Relaxed crystal structures

Mg6Te5Se (C2/m), relaxed in HSE06:
{"group": "C2/m", "cell": {"a": 7.177, "b": 12.428, "c": 7.167, "beta": 109.44}, "sites": [["Mg", "4i", 0.2355, 0, 0.755], ["Mg", "8j", 0.2609, 0.3414, 0.7572], ["Se", "2a", 0, 0, 0], ["Te", "2d", 0, 0.5, 0.5], ["Te", "4g", 0, 0.3328, 0], ["Te", "4h", 0, 0.1677, 0.5]]}

Ca6SeS5 (C2/m), relaxed in HSE06:
{"group": "C2/m", "cell": {"a": 7.029, "b": 12.173, "c": 7.027, "beta": 109.48}, "sites": [["Ca", "4i", 0.255, 0, 0.7463], ["Ca", "8j", 0.246, 0.3302, 0.7475], ["Se", "2a", 0, 0, 0], ["S", "2d", 0, 0.5, 0.5], ["S", "4g", 0, 0.3334, 0], ["S", "4h", 0, 0.166, 0.5]]}

Ca6TeS5 (C2/m), relaxed in HSE06:
{"group": "C2/m", "cell": {"a": 7.133, "b": 12.348, "c": 7.121, "beta": 109.54}, "sites": [["Ca", "4i", 0.2634, 0, 0.7402], ["Ca", "8j", 0.2387, 0.3245, 0.7438], ["Te", "2a", 0, 0, 0], ["S", "2d", 0, 0.5, 0.5], ["S", "4g", 0, 0.3335, 0], ["S", "4h", 0, 0.165, 0.5]]}

Mg6TeS5 (C2/m), relaxed in HSE06:
{"group": "C2/m", "cell": {"a": 6.537, "b": 11.327, "c": 6.519, "beta": 109.48}, "sites": [["Mg", "4i", 0.2698, 0, 0.7404], ["Mg", "8j", 0.236, 0.3217, 0.744], ["Te", "2a", 0, 0, 0], ["S", "2d", 0, 0.5, 0.5], ["S", "4g", 0, 0.3341, 0], ["S", "4h", 0, 0.1668, 0.5]]}

Ca6OS5 (C2/m), relaxed in HSE06:
{"group": "C2/m", "cell": {"a": 6.816, "b": 11.811, "c": 6.796, "beta": 109.52}, "sites": [["Ca", "4i", 0.2296, 0, 0.7661], ["Ca", "8j", 0.2638, 0.344, 0.7603], ["O", "2a", 0, 0, 0], ["S", "2d", 0, 0.5, 0.5], ["S", "4g", 0, 0.3332, 0], ["S", "4h", 0, 0.1688, 0.5]]}
